Relaxed structures from a DFT study of cyclo[C(CHC)CCHCHCH] adsorbed on Ir(111)

They can include metastable forms and reference structures, such as a clean host or a free molecule. Learned potentials proposed many of the starting structures, and made any amorphous part.

A slab (C7H4Ir96), relaxed in rev-vdW-DF2 with the first 64 atoms held:
107
Lattice="10.9144 0 0 -5.4572 9.4522 0 0 0 30" pbc="T T F"
Ir 1.364 0.788 6
Ir 4.093 0.788 6
Ir 6.822 0.788 6
Ir 9.55 0.788 6
Ir 0 3.151 6
Ir 2.729 3.151 6
Ir 5.457 3.151 6
Ir 8.186 3.151 6
Ir -1.364 5.514 6
Ir 1.364 5.514 6
Ir 4.093 5.514 6
Ir 6.822 5.514 6
Ir -2.729 7.877 6
Ir 0 7.877 6
Ir 2.729 7.877 6
Ir 5.457 7.877 6
Ir 0 0 8.228
Ir 2.729 0 8.228
Ir 5.457 0 8.228
Ir 8.186 0 8.228
Ir -1.364 2.363 8.228
Ir 1.364 2.363 8.228
Ir 4.093 2.363 8.228
Ir 6.822 2.363 8.228
Ir -2.729 4.726 8.228
Ir 0 4.726 8.228
Ir 2.729 4.726 8.228
Ir 5.457 4.726 8.228
Ir -4.093 7.089 8.228
Ir -1.364 7.089 8.228
Ir 1.364 7.089 8.228
Ir 4.093 7.089 8.228
Ir 0 1.575 10.456
Ir 2.729 1.575 10.456
Ir 5.457 1.575 10.456
Ir 8.186 1.575 10.456
Ir -1.364 3.938 10.456
Ir 1.364 3.938 10.456
Ir 4.093 3.938 10.456
Ir 6.822 3.938 10.456
Ir -2.729 6.301 10.456
Ir 0 6.301 10.456
Ir 2.729 6.301 10.456
Ir 5.457 6.301 10.456
Ir -4.093 8.665 10.456
Ir -1.364 8.665 10.456
Ir 1.364 8.665 10.456
Ir 4.093 8.665 10.456
Ir 1.364 0.788 12.684
Ir 4.093 0.788 12.684
Ir 6.822 0.788 12.684
Ir 9.55 0.788 12.684
Ir 0 3.151 12.684
Ir 2.729 3.151 12.684
Ir 5.457 3.151 12.684
Ir 8.186 3.151 12.684
Ir -1.364 5.514 12.684
Ir 1.364 5.514 12.684
Ir 4.093 5.514 12.684
Ir 6.822 5.514 12.684
Ir -2.729 7.877 12.684
Ir 0 7.877 12.684
Ir 2.729 7.877 12.684
Ir 5.457 7.877 12.684
Ir -1.365 2.365 14.91
Ir 1.37 2.367 14.89
Ir 4.097 2.366 14.9
Ir 6.83 2.364 14.893
Ir 0.002 4.736 14.895
Ir 2.732 4.727 14.893
Ir 5.466 4.729 14.9
Ir -2.728 4.751 14.912
Ir -4.086 7.095 14.879
Ir -1.374 7.09 14.912
Ir 1.371 7.091 14.937
Ir 4.088 7.081 14.898
Ir -2.709 9.443 14.887
Ir 0.02 9.44 14.913
Ir 2.734 9.433 14.922
Ir 5.455 9.443 14.911
Ir 0.006 1.605 17.074
Ir 2.74 1.579 17.077
Ir 5.468 1.581 17.082
Ir 8.2 1.605 17.085
Ir 1.369 3.943 17.074
Ir 4.097 3.911 17.07
Ir 6.83 3.902 17.075
Ir -1.362 3.958 17.094
Ir 5.436 6.236 17.087
Ir -0.049 6.289 17.094
Ir -1.316 8.683 17.079
Ir 4.147 8.668 17.122
Ir -4.065 8.771 17.129
Ir 2.709 6.248 17.166
Ir 1.372 8.714 17.216
Ir -2.729 6.31 17.26
C 6.723 7.238 18.387
C 3.023 7.414 18.752
C 5.526 6.933 19.142
C 4.347 7.884 19.195
C 1.995 8.311 19.309
H 1.06 7.893 19.698
H 5.542 6.127 19.888
C 4.083 9.017 20.089
C 2.736 9.278 20.131
H 10.32 0.123 20.608
H 7.722 0.616 20.716

A slab (C7H4Ir96), relaxed in rev-vdW-DF2 with the first 64 atoms held:
107
Lattice="10.9144 0 0 -5.4572 9.4522 0 0 0 30" pbc="T T F"
Ir 1.364 0.788 6
Ir 4.093 0.788 6
Ir 6.822 0.788 6
Ir 9.55 0.788 6
Ir 0 3.151 6
Ir 2.729 3.151 6
Ir 5.457 3.151 6
Ir 8.186 3.151 6
Ir -1.364 5.514 6
Ir 1.364 5.514 6
Ir 4.093 5.514 6
Ir 6.822 5.514 6
Ir -2.729 7.877 6
Ir 0 7.877 6
Ir 2.729 7.877 6
Ir 5.457 7.877 6
Ir 0 0 8.228
Ir 2.729 0 8.228
Ir 5.457 0 8.228
Ir 8.186 0 8.228
Ir -1.364 2.363 8.228
Ir 1.364 2.363 8.228
Ir 4.093 2.363 8.228
Ir 6.822 2.363 8.228
Ir -2.729 4.726 8.228
Ir 0 4.726 8.228
Ir 2.729 4.726 8.228
Ir 5.457 4.726 8.228
Ir -4.093 7.089 8.228
Ir -1.364 7.089 8.228
Ir 1.364 7.089 8.228
Ir 4.093 7.089 8.228
Ir 0 1.575 10.456
Ir 2.729 1.575 10.456
Ir 5.457 1.575 10.456
Ir 8.186 1.575 10.456
Ir -1.364 3.938 10.456
Ir 1.364 3.938 10.456
Ir 4.093 3.938 10.456
Ir 6.822 3.938 10.456
Ir -2.729 6.301 10.456
Ir 0 6.301 10.456
Ir 2.729 6.301 10.456
Ir 5.457 6.301 10.456
Ir -4.093 8.665 10.456
Ir -1.364 8.665 10.456
Ir 1.364 8.665 10.456
Ir 4.093 8.665 10.456
Ir 1.364 0.788 12.684
Ir 4.093 0.788 12.684
Ir 6.822 0.788 12.684
Ir 9.55 0.788 12.684
Ir 0 3.151 12.684
Ir 2.729 3.151 12.684
Ir 5.457 3.151 12.684
Ir 8.186 3.151 12.684
Ir -1.364 5.514 12.684
Ir 1.364 5.514 12.684
Ir 4.093 5.514 12.684
Ir 6.822 5.514 12.684
Ir -2.729 7.877 12.684
Ir 0 7.877 12.684
Ir 2.729 7.877 12.684
Ir 5.457 7.877 12.684
Ir 0.015 0.013 14.913
Ir 8.204 0.007 14.905
Ir -1.345 2.363 14.914
Ir 1.371 2.357 14.882
Ir 4.101 2.362 14.894
Ir 6.828 2.383 14.923
Ir 0.006 4.718 14.908
Ir 2.726 4.729 14.906
Ir 5.45 4.722 14.909
Ir 8.168 4.706 14.911
Ir -1.357 7.07 14.898
Ir 1.389 7.08 14.906
Ir 4.097 7.082 14.928
Ir 6.824 7.077 14.886
Ir -2.731 9.435 14.868
Ir 0.016 9.447 14.895
Ir 2.81 1.471 17.111
Ir 5.497 1.506 17.057
Ir 8.219 1.581 17.1
Ir 4.091 3.83 17.144
Ir -1.4 3.951 17.086
Ir 1.323 3.994 17.099
Ir -2.703 6.297 17.072
Ir 0.001 6.315 17.074
Ir 5.5 6.333 17.11
Ir -4.075 8.619 17.06
Ir -1.351 8.634 17.081
Ir 1.392 8.652 17.078
Ir 4.115 8.723 17.086
Ir 2.733 6.353 17.229
Ir 0.023 1.574 17.264
Ir 6.81 3.958 17.293
C 1.569 2.359 18.383
C 3.67 5.446 18.775
C 1.927 3.535 19.146
C 3.344 4.052 19.139
C 5.109 5.718 19.087
C 4.632 3.395 19.281
C 5.767 4.362 19.254
H 4.747 2.359 19.608
H 5.362 6.523 19.787
H 1.252 3.945 19.906
H 6.564 4.243 19.999

A slab (C7H4Ir96), relaxed in rev-vdW-DF2 with the first 64 atoms held:
107
Lattice="10.9144 0 0 -5.4572 9.4522 0 0 0 30" pbc="T T F"
Ir 1.364 0.788 6
Ir 4.093 0.788 6
Ir 6.822 0.788 6
Ir 9.55 0.788 6
Ir 0 3.151 6
Ir 2.729 3.151 6
Ir 5.457 3.151 6
Ir 8.186 3.151 6
Ir -1.364 5.514 6
Ir 1.364 5.514 6
Ir 4.093 5.514 6
Ir 6.822 5.514 6
Ir -2.729 7.877 6
Ir 0 7.877 6
Ir 2.729 7.877 6
Ir 5.457 7.877 6
Ir 0 0 8.228
Ir 2.729 0 8.228
Ir 5.457 0 8.228
Ir 8.186 0 8.228
Ir -1.364 2.363 8.228
Ir 1.364 2.363 8.228
Ir 4.093 2.363 8.228
Ir 6.822 2.363 8.228
Ir -2.729 4.726 8.228
Ir 0 4.726 8.228
Ir 2.729 4.726 8.228
Ir 5.457 4.726 8.228
Ir -4.093 7.089 8.228
Ir -1.364 7.089 8.228
Ir 1.364 7.089 8.228
Ir 4.093 7.089 8.228
Ir 0 1.575 10.456
Ir 2.729 1.575 10.456
Ir 5.457 1.575 10.456
Ir 8.186 1.575 10.456
Ir -1.364 3.938 10.456
Ir 1.364 3.938 10.456
Ir 4.093 3.938 10.456
Ir 6.822 3.938 10.456
Ir -2.729 6.301 10.456
Ir 0 6.301 10.456
Ir 2.729 6.301 10.456
Ir 5.457 6.301 10.456
Ir -4.093 8.665 10.456
Ir -1.364 8.665 10.456
Ir 1.364 8.665 10.456
Ir 4.093 8.665 10.456
Ir 1.364 0.788 12.684
Ir 4.093 0.788 12.684
Ir 6.822 0.788 12.684
Ir 9.55 0.788 12.684
Ir 0 3.151 12.684
Ir 2.729 3.151 12.684
Ir 5.457 3.151 12.684
Ir 8.186 3.151 12.684
Ir -1.364 5.514 12.684
Ir 1.364 5.514 12.684
Ir 4.093 5.514 12.684
Ir 6.822 5.514 12.684
Ir -2.729 7.877 12.684
Ir 0 7.877 12.684
Ir 2.729 7.877 12.684
Ir 5.457 7.877 12.684
Ir 0.01 0.004 14.895
Ir 8.185 0.002 14.884
Ir -1.356 2.378 14.889
Ir 1.371 2.366 14.9
Ir 4.101 2.359 14.885
Ir 6.837 2.364 14.898
Ir -2.722 4.731 14.888
Ir -0.007 4.739 14.911
Ir 2.729 4.723 14.899
Ir 5.473 4.729 14.897
Ir -4.076 7.082 14.921
Ir -1.364 7.085 14.933
Ir 1.349 7.076 14.899
Ir 4.092 7.086 14.892
Ir -2.705 9.437 14.922
Ir -0.003 9.443 14.9
Ir 1.433 8.673 17.04
Ir 8.21 1.525 17.067
Ir 0.017 1.567 17.083
Ir 2.745 1.585 17.077
Ir 5.468 1.594 17.065
Ir -1.267 3.879 17.146
Ir 1.389 3.934 17.09
Ir 4.104 3.928 17.079
Ir 2.74 6.297 17.081
Ir 5.403 6.318 17.069
Ir -4.107 8.693 17.078
Ir 4.112 8.665 17.077
Ir 6.776 3.876 17.152
Ir 0.069 6.287 17.212
Ir -2.825 6.351 17.209
Ir -1.33 8.715 17.21
C 8.243 4.545 18.34
C -0.851 7.115 18.805
C -0.591 8.462 19.302
C -2.871 5.525 19.356
H 0.417 8.884 19.375
C -2.083 6.684 19.53
H 7.126 5.463 19.952
C -1.602 8.79 20.299
C -2.472 7.747 20.43
H 3.822 0.28 20.845
H -3.356 7.709 21.064

A slab (C7H4Ir96), relaxed in rev-vdW-DF2 with the first 64 atoms held:
107
Lattice="10.9144 0 0 -5.4572 9.4522 0 0 0 30" pbc="T T F"
Ir 1.364 0.788 6
Ir 4.093 0.788 6
Ir 6.822 0.788 6
Ir 9.55 0.788 6
Ir 0 3.151 6
Ir 2.729 3.151 6
Ir 5.457 3.151 6
Ir 8.186 3.151 6
Ir -1.364 5.514 6
Ir 1.364 5.514 6
Ir 4.093 5.514 6
Ir 6.822 5.514 6
Ir -2.729 7.877 6
Ir 0 7.877 6
Ir 2.729 7.877 6
Ir 5.457 7.877 6
Ir 0 0 8.228
Ir 2.729 0 8.228
Ir 5.457 0 8.228
Ir 8.186 0 8.228
Ir -1.364 2.363 8.228
Ir 1.364 2.363 8.228
Ir 4.093 2.363 8.228
Ir 6.822 2.363 8.228
Ir -2.729 4.726 8.228
Ir 0 4.726 8.228
Ir 2.729 4.726 8.228
Ir 5.457 4.726 8.228
Ir -4.093 7.089 8.228
Ir -1.364 7.089 8.228
Ir 1.364 7.089 8.228
Ir 4.093 7.089 8.228
Ir 0 1.575 10.456
Ir 2.729 1.575 10.456
Ir 5.457 1.575 10.456
Ir 8.186 1.575 10.456
Ir -1.364 3.938 10.456
Ir 1.364 3.938 10.456
Ir 4.093 3.938 10.456
Ir 6.822 3.938 10.456
Ir -2.729 6.301 10.456
Ir 0 6.301 10.456
Ir 2.729 6.301 10.456
Ir 5.457 6.301 10.456
Ir -4.093 8.665 10.456
Ir -1.364 8.665 10.456
Ir 1.364 8.665 10.456
Ir 4.093 8.665 10.456
Ir 1.364 0.788 12.684
Ir 4.093 0.788 12.684
Ir 6.822 0.788 12.684
Ir 9.55 0.788 12.684
Ir 0 3.151 12.684
Ir 2.729 3.151 12.684
Ir 5.457 3.151 12.684
Ir 8.186 3.151 12.684
Ir -1.364 5.514 12.684
Ir 1.364 5.514 12.684
Ir 4.093 5.514 12.684
Ir 6.822 5.514 12.684
Ir -2.729 7.877 12.684
Ir 0 7.877 12.684
Ir 2.729 7.877 12.684
Ir 5.457 7.877 12.684
Ir 8.189 0.014 14.911
Ir 1.373 2.355 14.891
Ir 4.103 2.355 14.904
Ir 6.828 2.357 14.907
Ir 9.55 2.354 14.894
Ir -2.717 4.714 14.883
Ir 0.01 4.729 14.875
Ir 2.742 4.731 14.891
Ir 5.471 4.741 14.92
Ir -4.078 7.084 14.906
Ir -1.363 7.082 14.918
Ir 1.369 7.096 14.905
Ir 4.113 7.09 14.913
Ir -2.719 9.43 14.905
Ir -0.014 9.436 14.922
Ir 5.453 9.44 14.897
Ir 0.06 1.54 17.071
Ir 5.418 1.533 17.089
Ir 2.746 1.579 17.08
Ir -1.254 3.86 17.119
Ir 1.382 3.929 17.07
Ir 4.071 3.927 17.077
Ir 6.726 3.909 17.129
Ir -2.655 6.216 17.136
Ir 0.069 6.276 17.059
Ir 2.745 6.303 17.082
Ir -4.096 8.7 17.105
Ir 1.374 8.675 17.086
Ir 4.066 8.693 17.077
Ir 5.408 6.297 17.225
Ir 8.191 1.568 17.268
Ir -1.384 8.624 17.262
C 8.289 3.275 18.42
C 6.677 6.63 18.764
C -3.204 5.655 19.148
C -3.757 8.015 19.068
C 7.438 4.171 19.162
C -2.256 7.902 19.235
C -1.988 6.437 19.276
H -1.031 6.019 19.598
H -4.322 8.632 19.778
H 6.744 3.802 19.925
H -1.741 8.544 19.962

A slab (C7H4Ir96), relaxed in rev-vdW-DF2 with the first 64 atoms held:
107
Lattice="10.9144 0 0 -5.4572 9.4522 0 0 0 30" pbc="T T F"
Ir 1.364 0.788 6
Ir 4.093 0.788 6
Ir 6.822 0.788 6
Ir 9.55 0.788 6
Ir 0 3.151 6
Ir 2.729 3.151 6
Ir 5.457 3.151 6
Ir 8.186 3.151 6
Ir -1.364 5.514 6
Ir 1.364 5.514 6
Ir 4.093 5.514 6
Ir 6.822 5.514 6
Ir -2.729 7.877 6
Ir 0 7.877 6
Ir 2.729 7.877 6
Ir 5.457 7.877 6
Ir 0 0 8.228
Ir 2.729 0 8.228
Ir 5.457 0 8.228
Ir 8.186 0 8.228
Ir -1.364 2.363 8.228
Ir 1.364 2.363 8.228
Ir 4.093 2.363 8.228
Ir 6.822 2.363 8.228
Ir -2.729 4.726 8.228
Ir 0 4.726 8.228
Ir 2.729 4.726 8.228
Ir 5.457 4.726 8.228
Ir -4.093 7.089 8.228
Ir -1.364 7.089 8.228
Ir 1.364 7.089 8.228
Ir 4.093 7.089 8.228
Ir 0 1.575 10.456
Ir 2.729 1.575 10.456
Ir 5.457 1.575 10.456
Ir 8.186 1.575 10.456
Ir -1.364 3.938 10.456
Ir 1.364 3.938 10.456
Ir 4.093 3.938 10.456
Ir 6.822 3.938 10.456
Ir -2.729 6.301 10.456
Ir 0 6.301 10.456
Ir 2.729 6.301 10.456
Ir 5.457 6.301 10.456
Ir -4.093 8.665 10.456
Ir -1.364 8.665 10.456
Ir 1.364 8.665 10.456
Ir 4.093 8.665 10.456
Ir 1.364 0.788 12.684
Ir 4.093 0.788 12.684
Ir 6.822 0.788 12.684
Ir 9.55 0.788 12.684
Ir 0 3.151 12.684
Ir 2.729 3.151 12.684
Ir 5.457 3.151 12.684
Ir 8.186 3.151 12.684
Ir -1.364 5.514 12.684
Ir 1.364 5.514 12.684
Ir 4.093 5.514 12.684
Ir 6.822 5.514 12.684
Ir -2.729 7.877 12.684
Ir 0 7.877 12.684
Ir 2.729 7.877 12.684
Ir 5.457 7.877 12.684
Ir 0.005 0 14.898
Ir 2.733 0.015 14.912
Ir 5.459 0.001 14.903
Ir -1.353 2.362 14.897
Ir 1.392 2.358 14.926
Ir 4.081 2.356 14.919
Ir 6.822 2.36 14.897
Ir -2.726 4.726 14.897
Ir 0.007 4.73 14.89
Ir 2.731 4.72 14.878
Ir 5.456 4.726 14.891
Ir -4.09 7.095 14.896
Ir -1.362 7.095 14.9
Ir 1.371 7.075 14.902
Ir 4.093 7.07 14.911
Ir 2.733 9.443 14.895
Ir -0.013 1.561 17.085
Ir 5.497 1.559 17.084
Ir 8.2 1.562 17.079
Ir -1.358 3.928 17.076
Ir 1.306 3.919 17.116
Ir 4.182 3.906 17.116
Ir 6.842 3.932 17.079
Ir -2.718 6.295 17.082
Ir -0.031 6.32 17.076
Ir 5.509 6.314 17.082
Ir 1.389 8.648 17.085
Ir 4.095 8.648 17.084
Ir -4.092 8.655 17.076
Ir -1.346 8.652 17.08
Ir 2.739 6.321 17.197
Ir 2.743 1.548 17.29
C 2.749 4.645 18.343
C 2.724 1.674 19.261
C 2.754 4.227 19.713
H -2.77 9 19.885
C 2.739 2.908 20.113
C 2.702 0.6 20.167
H 2.767 5.006 20.486
C 2.708 1.093 21.506
C 2.731 2.479 21.483
H 2.738 3.147 22.342
H 2.699 0.47 22.4
